Relaxed structures from a DFT study of an O vacancy holding one H in amorphous InGaZnO4 (cooled at 3 K/ps)

They can include metastable forms and reference structures, such as a clean host or a free molecule. Learned potentials proposed many of the starting structures, and made any amorphous part.

A periodic cell (Ga24HIn24O95Zn24, charge +1), relaxed in r2SCAN:
168
Lattice="12.854 0 0 0 12.854 0 0 0 12.854" pbc="T T T"
In 3.452 4.048 0.162
Ga 8.813 7.047 0.223
O 0.517 8.114 0.243
O 12.763 2.589 0.351
In 6.117 11.497 0.44
Ga 1.756 9.576 0.532
O 10.732 9.848 0.57
O 1.825 0.161 0.729
Ga 11.787 4.112 0.668
O 5.046 2.741 0.761
O 7.794 2.472 1.015
Zn 1.23 6.426 1.027
In 11.566 11.661 1.007
O 9.733 12.698 0.952
O 7.902 10.548 1.096
In 3.707 1.005 1.192
O 10.365 7.18 1.226
Ga 11.756 8.533 1.216
Zn 9.58 1.733 1.38
In 5.521 6.23 1.39
Zn 8.446 4.349 1.452
O 7.403 7.185 1.476
O 0.322 10.376 1.489
O 2.596 2.845 1.731
O 10.342 3.565 1.659
O 12.602 5.364 1.676
O 2.936 10.379 1.697
O 5.552 0.235 1.89
O 3.771 5.175 1.95
O 4.327 7.833 2.031
In 0.839 1.882 2.069
O 12.589 0.157 2.422
O 6.581 4.731 2.429
In 6.25 2.495 2.463
In 7.292 8.988 2.454
O 5.705 10.377 2.523
Zn 8.896 11.549 2.47
Ga 4.136 9.484 2.724
In 1.481 11.659 2.655
Zn 2.904 6.739 2.841
O 2.538 0.515 3.119
O 11.807 8.441 3.107
Zn 3.396 3.901 3.348
O 9.028 5.232 3.33
O 10.157 1.488 3.403
In 10.487 6.777 3.37
O 10.759 11.375 3.365
Zn 5.997 12.084 3.516
In 0.692 5.272 3.568
O 0.089 2.993 3.735
Ga 11.393 0.21 3.826
In 10.743 3.631 3.817
O 8.601 9.775 3.827
O 7.826 12.48 3.841
Ga 7.301 5.636 3.9
O 4.585 2.492 3.963
Ga 11.632 9.928 4.146
O 7.271 2.629 4.218
O 6.787 7.498 4.218
O 0.587 10.629 4.341
O 11.697 5.42 4.412
Ga 3.634 0.994 4.486
O 3.605 9.522 4.492
O 3.764 6.515 4.569
O 4.622 12.344 4.848
O 2.179 4.385 4.902
In 8.638 1.399 4.953
Zn 1.783 9.197 5.086
O 9.914 7.457 5.232
Zn 8.284 8.383 5.227
Zn 8.454 11.23 5.263
O 12.221 0.402 5.445
Zn 1.167 2.713 5.426
O 1.221 7.379 5.359
Zn 5.95 3.105 5.537
O 6.581 4.979 5.453
In 4.974 7.88 5.567
O 10.061 2.966 5.667
O 2.488 1.326 5.876
H 0.409 7.281 5.874
Ga 2.6 6 5.952
O 11.479 10.115 6.014
Ga 3.984 11.028 5.958
In 0.186 11.563 6.322
O 9.083 12.77 6.265
O 5.276 9.831 6.439
Zn 11.409 1.773 6.526
O 2.187 10.626 6.502
O 8.432 9.785 6.622
Zn 10.478 6.564 6.782
O 5.088 2.313 7.003
Ga 6.996 5.662 7.077
O 0.234 2.699 7.182
O 3.652 7.074 7.155
O 6.419 7.455 7.185
Ga 3.604 1.374 7.369
O 1.464 5.577 7.407
Ga 10.184 9.762 7.351
O 7.817 2.561 7.478
O 11.313 5.069 7.628
O 3.927 12.336 7.595
In 9.558 3.816 7.687
O 8.704 5.784 7.671
Zn 8.719 0.753 7.921
Ga 0.118 4.448 7.905
In 6.681 9.543 7.908
O 10.415 1.911 8.123
O 10.421 8.091 8.056
O 5.843 4.862 8.268
O 0.538 12.133 8.338
Zn 2.052 7.099 8.543
O 10.241 11.199 8.483
In 2.323 10.989 8.623
O 6.787 11.546 8.644
O 2.675 2.223 8.7
In 6.214 2.827 8.759
In 5.024 6.722 8.843
In 0.728 1.474 8.975
O 2.111 8.978 9.103
Ga 5.182 12.212 9.064
Zn 8.672 7.24 9.175
O 7.98 9.178 9.491
Zn 8.535 11.304 9.535
O 5.072 1.117 9.569
Zn 2.743 4.04 9.588
O 0.68 3.982 9.669
O 3.269 5.926 9.734
Zn 11.368 7.845 9.744
O 5.2 8.691 9.667
O 8.731 0.641 9.867
O 9.625 3.73 9.897
Ga 10.113 1.927 9.998
O 3.914 11.182 9.981
O 11.879 1.051 10.068
O 0.316 6.877 10.069
In 11.555 11.569 10.067
O 6.845 6.737 10.224
O 12.091 9.578 10.279
O 1.944 0.45 10.521
O 9.986 6.752 10.514
Ga 3.587 1.33 10.724
O 6.581 3.299 10.765
Ga 6.813 8.57 10.867
In 1.012 8.736 10.859
Ga 4.147 9.615 10.943
Ga 0.401 5.275 10.989
Ga 9.92 5.048 11.089
O 3.324 3.086 11.191
Zn 6.642 5.129 11.245
O 9.643 11.375 11.201
Zn 3.412 6.567 11.567
O 11.638 4.819 11.824
O 1.81 10.558 11.79
Ga 9.039 0.125 11.918
O 10.048 1.704 11.94
O 3.019 8.418 11.876
Zn 12.002 1.391 12
O 8.232 8.406 12.049
O 5.705 9.872 11.959
Ga 1.412 12.322 11.969
O 12.388 12.284 12.01
O 4.483 0.488 12.148
O 7.238 0.011 12.172
In 6.35 1.866 12.209
O 1.813 5.442 12.255
O 4.975 5.626 12.312
O 8.581 5.274 12.476
Zn 9.116 10.014 12.47

A periodic cell (Ga24HIn24O95Zn24, charge +1), relaxed in HSE06:
168
Lattice="12.854 0 0 0 12.854 0 0 0 12.854" pbc="T T T"
In 3.453 4.043 0.164
Ga 8.797 7.049 0.239
O 0.519 8.131 0.299
O 12.752 2.569 0.352
In 6.15 11.469 0.434
Ga 1.678 9.616 0.582
O 10.752 9.862 0.563
O 1.836 0.141 0.741
Ga 11.781 4.091 0.663
O 5.042 2.735 0.782
O 9.726 12.696 0.95
O 7.778 2.481 1.031
Zn 1.204 6.41 1.022
In 11.556 11.68 1.011
O 7.907 10.526 1.108
In 3.706 0.998 1.177
Ga 11.733 8.537 1.238
O 10.338 7.205 1.256
Zn 9.559 1.727 1.385
In 5.503 6.232 1.399
Zn 8.463 4.352 1.453
O 7.368 7.206 1.459
O 0.283 10.415 1.541
O 2.592 2.829 1.707
O 10.347 3.547 1.667
O 12.588 5.342 1.665
O 5.522 0.171 1.829
O 2.883 10.347 1.753
O 3.773 5.155 1.947
O 4.29 7.815 2.015
In 0.838 1.888 2.064
O 12.589 0.174 2.422
O 6.579 4.756 2.44
In 6.239 2.562 2.469
In 7.29 8.981 2.472
O 5.698 10.341 2.506
Zn 8.901 11.533 2.479
Ga 4.13 9.46 2.719
In 1.476 11.687 2.67
Zn 2.914 6.706 2.878
O 2.536 0.526 3.124
O 11.787 8.449 3.124
Zn 3.377 3.885 3.343
O 9.026 5.237 3.311
O 10.16 1.481 3.401
In 10.487 6.771 3.383
O 10.765 11.382 3.373
Zn 5.988 12.078 3.474
In 0.689 5.272 3.551
O 0.093 2.985 3.731
Ga 11.402 0.215 3.825
In 10.755 3.623 3.814
O 8.588 9.775 3.833
O 7.816 12.466 3.83
Ga 7.314 5.651 3.907
O 4.581 2.49 3.954
Ga 11.652 9.947 4.145
O 7.244 2.585 4.223
O 6.789 7.498 4.219
O 0.598 10.644 4.347
O 11.699 5.408 4.383
Ga 3.64 0.992 4.485
O 3.639 9.49 4.495
O 3.797 6.491 4.595
O 4.626 12.339 4.824
In 8.644 1.383 4.915
O 2.17 4.389 4.897
Zn 1.808 9.212 5.089
O 9.882 7.409 5.231
Zn 8.292 8.392 5.235
Zn 8.433 11.234 5.273
Zn 1.182 2.72 5.437
O 1.247 7.4 5.381
O 12.204 0.394 5.451
Zn 5.954 3.111 5.547
O 6.631 4.971 5.461
O 10.046 2.959 5.649
In 4.978 7.876 5.577
O 2.516 1.339 5.882
H 0.44 7.301 5.894
Ga 4.018 11.026 5.946
Ga 2.602 5.999 5.952
O 11.493 10.13 6.012
In 0.198 11.571 6.309
O 9.027 12.789 6.267
O 5.3 9.827 6.434
Zn 11.403 1.791 6.521
O 2.217 10.648 6.47
O 8.45 9.788 6.634
Zn 10.476 6.57 6.804
O 5.078 2.347 7.02
Ga 7.006 5.663 7.085
O 0.237 2.689 7.193
O 3.658 7.073 7.156
O 6.424 7.451 7.176
Ga 3.619 1.373 7.383
O 1.46 5.574 7.398
Ga 10.205 9.767 7.355
O 7.807 2.604 7.521
O 11.316 5.043 7.596
O 3.951 12.333 7.581
In 9.56 3.821 7.699
O 8.707 5.783 7.691
Zn 8.693 0.806 7.909
Ga 0.12 4.442 7.906
In 6.689 9.538 7.909
O 10.406 1.922 8.118
O 10.472 8.104 8.052
O 5.851 4.878 8.276
O 0.6 12.147 8.288
Zn 2.058 7.099 8.534
O 10.264 11.186 8.502
In 2.347 10.977 8.575
O 2.66 2.2 8.711
O 6.77 11.522 8.669
In 6.197 2.848 8.773
In 5.027 6.73 8.831
In 0.728 1.422 8.951
O 2.057 8.995 9.044
Ga 5.175 12.213 9.067
Zn 8.681 7.232 9.185
O 5.045 1.122 9.534
O 7.991 9.156 9.474
Zn 8.54 11.321 9.517
Zn 2.718 4.05 9.585
O 5.226 8.7 9.631
O 0.676 4.018 9.67
O 3.283 5.932 9.714
Zn 11.387 7.861 9.758
O 8.739 0.625 9.858
O 9.645 3.723 9.907
O 11.878 1.017 10.044
Ga 10.113 1.914 9.989
O 3.899 11.171 9.966
O 0.331 6.905 10.104
In 11.523 11.547 10.117
O 6.826 6.734 10.237
O 12.113 9.588 10.321
O 1.924 0.47 10.546
O 10.008 6.737 10.495
Ga 3.562 1.366 10.696
O 6.562 3.283 10.78
In 1.053 8.76 10.846
Ga 6.833 8.563 10.854
Ga 4.181 9.607 10.914
Ga 0.401 5.294 10.996
Ga 9.931 5.047 11.092
O 3.326 3.119 11.183
Zn 6.616 5.121 11.249
O 9.622 11.372 11.21
Zn 3.418 6.553 11.552
O 11.645 4.815 11.828
O 3.036 8.412 11.782
O 1.792 10.552 11.839
Ga 9.027 0.126 11.912
O 10.05 1.687 11.925
O 5.729 9.875 11.932
Zn 12.002 1.388 11.975
O 8.252 8.395 12.034
Ga 1.413 12.322 11.977
O 12.388 12.286 12.022
O 4.465 0.552 12.116
O 7.231 0.019 12.18
In 6.323 1.858 12.226
O 1.817 5.448 12.256
O 4.969 5.618 12.331
O 8.602 5.282 12.484
Zn 9.125 10.001 12.483

A periodic cell (Ga24HIn24O95Zn24, charge +1), relaxed in r2SCAN:
168
Lattice="12.854 0 0 0 12.854 0 0 0 12.854" pbc="T T T"
In 6.212 11.75 0.539
O 12.404 2.414 0.596
O 10.777 9.746 0.638
O 2.619 12.159 0.595
O 10.042 0.03 0.799
O 2.361 2.494 0.809
O 5.078 3.016 0.826
Ga 11.87 4.155 0.817
O 0.444 7.67 0.753
Ga 1.698 9.017 0.799
In 11.661 11.603 0.796
Zn 1.526 6.087 1.005
O 0.531 10.405 1.01
In 3.775 1.023 1.109
In 5.512 6.145 1.2
O 10.338 6.984 1.217
O 7.991 10.767 1.153
Zn 9.677 1.9 1.294
O 7.791 2.762 1.349
O 7.574 6.616 1.324
O 5.247 8.182 1.252
Ga 11.643 8.312 1.303
Zn 8.484 4.654 1.507
O 3.328 5.597 1.605
O 10.323 3.803 1.74
In 7.2 8.824 1.724
O 0.382 4.822 1.852
O 5.593 0.398 1.986
In 0.863 2.046 2.156
O 12.728 0.044 2.282
O 2.61 9.483 2.302
In 1.605 11.54 2.429
O 5.654 10.411 2.473
In 6.034 2.762 2.667
Ga 4.388 9.078 2.698
O 2.41 0.587 2.925
Zn 8.927 10.937 2.865
O 5.835 4.969 2.968
O 11.749 8.385 3.179
O 8.694 8.937 3.202
O 10.239 1.436 3.288
Zn 3.819 5.842 3.41
In 10.071 6.999 3.448
H 4.295 7.492 3.361
O 10.776 11.282 3.418
O 8.739 5.274 3.472
Zn 5.972 12.028 3.52
Ga 11.508 0.138 3.669
O 4.239 2.564 3.838
O 12.789 2.908 3.85
In 10.567 3.68 3.87
In 0.532 5.18 3.901
O 7.805 12.023 4.144
O 11.422 5.524 4.214
Ga 7.074 5.708 4.159
Zn 1.827 8.852 4.231
Ga 11.72 9.877 4.204
O 0.682 10.512 4.192
Ga 3.493 0.981 4.346
O 6.956 2.172 4.402
O 1.667 6.941 4.473
In 8.666 1.161 4.609
O 6.641 7.481 4.569
O 3.72 9.395 4.576
O 4.46 12.324 4.695
Zn 8.17 8.577 5.08
O 1.949 4.292 5.218
Zn 3.927 3.763 5.326
O 4.174 5.705 5.269
O 12.199 0.32 5.39
O 9.846 7.681 5.42
Zn 0.91 2.54 5.518
O 9.819 2.886 5.612
In 4.896 7.938 5.674
Ga 3.918 10.925 5.75
O 2.392 1.312 5.786
O 6.939 4.895 5.805
Ga 2.425 6.077 6.006
Zn 6.581 2.985 6.053
O 11.591 10.069 6.07
Zn 8.027 11.576 6.054
O 9.198 0.198 6.338
In 0.324 11.529 6.27
O 5.382 9.998 6.402
Zn 11.063 1.471 6.504
O 2.234 10.739 6.495
O 8.418 9.789 6.637
O 4.776 2.792 6.867
Zn 10.389 6.676 6.882
O 3.384 7.375 7.077
O 12.839 2.636 7.24
Ga 3.505 1.511 7.274
O 1.152 5.78 7.343
Ga 6.929 5.859 7.344
Ga 10.219 9.72 7.318
O 11.211 5.07 7.413
O 6.22 7.612 7.473
O 3.903 12.563 7.494
In 9.473 3.874 7.62
O 7.543 2.717 7.735
Ga 12.837 4.429 7.846
O 8.656 5.862 7.899
Zn 8.424 0.916 7.993
In 6.635 9.729 7.971
O 7.049 11.987 7.989
O 10.204 1.967 8.108
O 10.282 8.144 8.322
O 0.589 12.153 8.373
O 2.533 2.402 8.527
O 5.703 5.142 8.537
Zn 1.661 7.195 8.521
O 10.29 11.146 8.476
In 2.523 11.022 8.561
Ga 5.376 12.402 8.626
In 4.653 6.968 8.805
O 1.97 9.027 8.912
In 0.73 1.467 8.953
In 5.895 3.123 9
O 4.66 10.805 9.279
O 5.091 1.205 9.368
Zn 8.735 7.241 9.372
Zn 2.633 4.164 9.501
O 0.588 4.122 9.621
Zn 8.655 11.423 9.574
O 2.992 6.097 9.669
O 7.638 9.667 9.748
O 9.897 3.871 9.8
O 8.762 0.599 9.92
O 11.851 1.077 10.036
Ga 10.107 2.003 9.966
Zn 11.312 8.037 10.012
In 11.691 11.676 9.96
O 0.212 7.064 10.172
O 7.087 6.993 10.352
O 4.804 8.314 10.471
O 12.119 9.719 10.53
O 2.069 0.747 10.633
Ga 3.766 1.467 10.696
O 3.78 3.297 10.812
O 6.794 3.421 10.838
In 1.126 8.979 10.768
O 2.45 10.853 10.826
O 9.982 6.908 10.95
Ga 0.407 5.405 10.964
Ga 4.167 10.028 10.97
Ga 6.671 8.709 11.081
Ga 10.064 5.013 11.155
Zn 6.729 5.294 11.163
O 9.823 11.446 11.258
Zn 3.486 6.817 11.498
Ga 9.164 0.223 11.935
O 10.038 1.911 11.866
Ga 1.737 12.258 11.871
O 12.725 12.31 11.91
Zn 12.008 1.357 11.99
O 11.757 4.904 11.98
O 5.681 10.263 11.984
O 4.742 0.756 12.09
O 1.902 5.415 12.056
O 4.953 5.639 12.131
O 2.667 8.548 12.147
O 8.645 5.143 12.34
O 7.408 0.284 12.391
In 6.55 2.148 12.427
O 8.026 8.575 12.432
Zn 9.178 10.154 12.533
In 3.46 4.054 12.787
Ga 8.94 6.965 12.798

A periodic cell (Ga24HIn24O95Zn24, charge +1), relaxed in HSE06:
168
Lattice="12.854 0 0 0 12.854 0 0 0 12.854" pbc="T T T"
In 6.236 11.758 0.521
O 12.456 2.411 0.58
O 10.803 9.757 0.642
O 2.599 12.191 0.593
O 10.07 0.034 0.775
O 5.084 3.006 0.832
Ga 11.886 4.13 0.821
O 0.437 7.675 0.826
Ga 1.687 9.015 0.802
In 11.681 11.607 0.779
O 2.389 2.505 0.886
Zn 1.513 6.08 1.004
O 0.55 10.423 0.994
In 3.781 1.017 1.101
In 5.501 6.167 1.198
O 10.312 7 1.223
O 7.986 10.77 1.159
Zn 9.655 1.88 1.311
O 7.783 2.76 1.346
O 7.551 6.635 1.301
O 5.241 8.191 1.251
Ga 11.626 8.308 1.324
Zn 8.501 4.648 1.506
O 3.329 5.6 1.598
O 10.341 3.772 1.748
In 7.191 8.83 1.714
O 0.366 4.832 1.866
O 5.58 0.36 1.958
In 0.864 2.011 2.166
O 12.719 0.026 2.292
O 2.613 9.496 2.294
In 1.602 11.536 2.422
O 5.67 10.385 2.493
In 6.035 2.787 2.666
Ga 4.386 9.08 2.694
O 2.405 0.559 2.942
Zn 8.907 10.924 2.891
O 5.831 4.984 2.955
O 11.711 8.383 3.195
O 8.663 8.934 3.198
O 10.232 1.408 3.299
O 8.721 5.291 3.45
Zn 3.826 5.838 3.406
H 4.302 7.488 3.358
In 10.063 6.98 3.454
O 10.757 11.271 3.452
Zn 5.964 12.018 3.509
Ga 11.501 0.113 3.68
O 4.263 2.542 3.842
O 12.786 2.884 3.84
In 10.603 3.647 3.864
In 0.521 5.19 3.898
O 11.413 5.501 4.198
Ga 7.066 5.718 4.152
Zn 1.824 8.845 4.216
Ga 11.712 9.871 4.215
O 0.671 10.498 4.187
O 7.794 12.04 4.155
Ga 3.499 0.969 4.345
O 6.981 2.205 4.382
O 1.643 6.939 4.481
In 8.66 1.167 4.61
O 6.623 7.477 4.591
O 3.718 9.369 4.575
O 4.461 12.312 4.704
Zn 8.165 8.571 5.077
O 1.923 4.3 5.199
Zn 3.898 3.745 5.319
O 4.15 5.689 5.266
O 12.198 0.292 5.396
O 9.826 7.654 5.412
Zn 0.907 2.548 5.519
O 9.834 2.888 5.6
In 4.889 7.925 5.688
Ga 3.913 10.899 5.726
O 2.422 1.362 5.78
O 6.928 4.912 5.797
Zn 6.579 3.004 6.038
Ga 2.415 6.075 6.001
O 11.595 10.055 6.083
Zn 8.021 11.594 6.062
O 9.197 0.215 6.332
In 0.317 11.508 6.272
O 5.355 9.977 6.419
Zn 11.057 1.463 6.496
O 2.238 10.767 6.484
O 8.421 9.8 6.632
O 4.784 2.804 6.869
Zn 10.388 6.679 6.891
O 3.399 7.352 7.084
Ga 3.507 1.538 7.285
O 12.852 2.636 7.25
O 1.157 5.777 7.343
Ga 6.929 5.86 7.34
Ga 10.215 9.721 7.327
O 11.218 5.066 7.408
O 6.221 7.61 7.486
O 3.882 12.596 7.514
In 9.494 3.875 7.62
O 7.559 2.73 7.718
Ga 12.842 4.43 7.852
O 8.655 5.845 7.892
Zn 8.435 0.93 7.99
In 6.639 9.736 7.954
O 7.03 11.999 7.964
O 10.213 1.98 8.105
O 10.281 8.146 8.323
O 0.599 12.145 8.36
O 2.527 2.405 8.542
O 5.72 5.141 8.547
Zn 1.681 7.195 8.521
In 2.529 11.032 8.546
O 10.296 11.143 8.481
Ga 5.368 12.427 8.608
In 4.667 6.963 8.815
In 0.743 1.44 8.938
O 1.957 9.048 8.884
In 5.934 3.124 8.985
O 4.652 10.837 9.264
O 5.1 1.231 9.365
Zn 8.745 7.199 9.377
Zn 2.617 4.168 9.539
O 0.581 4.152 9.627
Zn 8.66 11.422 9.577
O 3.008 6.11 9.675
O 7.608 9.694 9.733
O 9.9 3.871 9.807
O 8.776 0.6 9.909
O 11.867 1.062 10.016
Ga 10.126 2.002 9.956
Zn 11.321 8.04 10.013
In 11.688 11.672 9.962
O 0.222 7.076 10.183
O 7.094 6.996 10.364
O 4.815 8.335 10.461
O 12.138 9.727 10.515
O 2.086 0.727 10.617
Ga 3.768 1.478 10.691
In 1.141 8.992 10.74
O 6.764 3.42 10.845
O 2.469 10.84 10.83
O 3.731 3.295 10.86
O 9.989 6.897 10.947
Ga 4.199 10.056 10.939
Ga 0.4 5.419 10.974
Ga 6.681 8.717 11.069
Ga 10.07 5.006 11.169
Zn 6.706 5.296 11.173
O 9.822 11.448 11.257
Zn 3.469 6.809 11.509
O 10.06 1.905 11.847
Ga 9.174 0.23 11.921
Ga 1.745 12.25 11.858
O 12.733 12.307 11.897
Zn 12.01 1.351 11.984
O 11.759 4.901 11.994
O 5.688 10.283 11.979
O 4.743 0.771 12.084
O 1.893 5.405 12.062
O 4.944 5.64 12.146
O 2.616 8.517 12.146
O 8.654 5.147 12.35
O 7.424 0.303 12.391
In 6.539 2.149 12.428
O 8.034 8.587 12.42
Zn 9.193 10.161 12.556
In 3.455 4.051 12.819
Ga 8.926 6.97 12.797

A periodic cell (Ga24HIn24O95Zn24, charge +1), relaxed in r2SCAN:
168
Lattice="12.854 0 0 0 12.854 0 0 0 12.854" pbc="T T T"
Ga 8.794 6.974 0.005
In 3.437 4.04 0.09
O 0.277 7.828 0.196
In 5.973 11.811 0.256
O 12.572 2.424 0.518
H 4.998 8.785 0.635
O 5.117 2.736 0.684
O 10.62 9.803 0.737
O 1.816 12.805 0.713
Ga 11.953 4.136 0.824
In 11.712 11.517 0.816
O 9.869 12.668 0.929
Zn 1.519 6.319 1.006
O 7.686 10.706 1.044
In 3.652 0.979 1.187
O 10.273 7.014 1.155
Ga 11.632 8.342 1.178
Ga 1.885 8.847 1.157
Zn 9.744 1.787 1.32
O 2.491 2.695 1.337
O 7.878 2.654 1.315
O 0.497 10.175 1.298
In 5.401 6.163 1.383
O 7.393 6.848 1.388
Zn 8.593 4.535 1.52
O 5.053 8.332 1.516
O 10.416 3.677 1.726
O 3.1 10.371 1.747
O 0.231 5.162 1.822
O 3.394 5.484 1.813
O 5.466 0.184 1.978
In 7.258 8.87 2.1
In 0.823 1.822 2.164
Zn 8.915 11.569 2.303
O 12.529 12.783 2.392
In 1.511 11.543 2.529
In 6.091 2.565 2.56
Ga 4.359 9.657 2.805
O 5.944 4.746 2.851
O 2.341 0.523 3.108
O 11.791 8.332 3.08
Zn 2.703 7.26 3.174
O 10.206 1.409 3.34
O 8.92 8.873 3.281
O 5.998 10.175 3.254
O 8.755 5.232 3.362
In 10.098 6.979 3.397
Zn 3.76 4.444 3.604
Zn 6.069 12.086 3.609
O 4.293 2.571 3.718
Ga 11.39 0.066 3.824
O 12.809 2.91 3.804
O 10.528 11.241 3.78
In 10.67 3.587 3.856
In 0.448 5.297 3.876
O 7.964 12.271 3.854
Ga 7.075 5.626 4.037
O 3.517 8.91 4.244
Ga 11.648 9.764 4.193
O 11.353 5.48 4.291
O 6.649 7.441 4.33
O 0.585 10.528 4.306
Ga 3.527 1.067 4.382
O 6.932 2.183 4.376
O 3.892 6.216 4.506
O 4.461 12.349 4.738
In 8.657 1.301 4.789
O 1.356 7.144 4.783
O 2.025 4.392 4.916
Zn 8.208 8.412 5.055
Zn 1.725 9.074 5.088
Zn 8.947 11.307 5.254
O 9.886 7.566 5.436
O 12.217 0.313 5.452
Zn 1.053 2.675 5.45
In 4.923 7.862 5.543
O 9.911 2.9 5.649
O 6.752 4.922 5.696
O 2.42 1.337 5.822
Ga 2.482 6.011 5.901
Zn 6.346 3.035 5.951
O 11.592 9.943 6.105
Ga 3.966 11.274 6.138
O 9.268 0.054 6.287
In 0.239 11.492 6.32
O 8.507 9.825 6.44
O 5.151 9.909 6.395
Zn 11.213 1.561 6.545
O 2.231 10.556 6.505
Zn 10.436 6.537 6.859
O 3.511 7.163 7.014
O 4.93 2.577 7.103
O 0.082 2.618 7.192
Ga 3.506 1.523 7.294
O 1.299 5.609 7.347
Ga 6.938 5.804 7.271
O 6.293 7.594 7.312
Ga 10.213 9.611 7.344
O 7.623 2.606 7.575
O 11.242 5.003 7.586
O 3.916 12.532 7.559
In 9.475 3.788 7.687
In 6.751 9.787 7.685
O 8.661 5.757 7.82
Zn 8.462 0.75 7.92
Ga 0.046 4.377 7.903
O 10.242 1.884 8.12
O 6.92 11.906 8.239
O 10.222 8.036 8.3
O 0.543 12.035 8.38
O 5.749 5.042 8.462
O 10.212 11.059 8.482
O 2.565 2.325 8.607
Zn 1.685 7.006 8.625
In 4.736 6.88 8.762
In 2.288 10.796 8.769
In 6.005 2.954 8.892
Ga 5.262 12.293 8.901
In 0.729 1.438 8.975
O 1.942 8.804 9.198
Zn 8.684 7.132 9.319
O 4.283 10.858 9.547
Zn 8.525 11.347 9.535
Zn 2.698 4.031 9.604
O 7.514 9.574 9.598
O 5.132 1.104 9.651
O 0.616 3.98 9.678
O 3.095 5.937 9.693
O 8.753 0.578 9.911
O 9.769 3.743 9.912
O 11.85 1.028 10.046
Ga 10.11 1.906 9.986
Zn 11.277 7.866 9.968
In 11.582 11.529 9.994
O 0.17 6.871 10.126
O 6.973 6.9 10.191
O 4.755 8.23 10.405
O 12.03 9.567 10.488
O 1.992 0.595 10.56
O 6.763 3.465 10.742
Ga 3.702 1.29 10.832
O 9.894 6.79 10.891
Ga 6.591 8.628 10.931
Ga 0.383 5.273 11.013
O 3.582 3.096 11.082
Zn 6.569 5.307 11.128
In 0.94 8.722 11.11
Ga 3.887 9.789 11.135
O 2.133 10.67 11.084
Ga 9.979 4.959 11.215
O 9.66 11.343 11.239
Zn 3.467 6.727 11.476
Ga 9.082 0.114 11.91
Ga 1.59 12.228 11.889
O 12.533 12.195 11.881
Zn 12.053 1.325 11.973
O 10.047 1.722 11.968
O 11.698 4.792 11.971
O 1.867 5.401 12.148
O 5.449 10 12.146
O 4.321 0.161 12.201
O 7.96 8.503 12.232
O 7.301 0.312 12.28
O 4.945 5.632 12.27
O 2.798 8.46 12.263
In 6.78 2.288 12.367
O 8.553 5.129 12.458
Zn 9.043 10.042 12.524
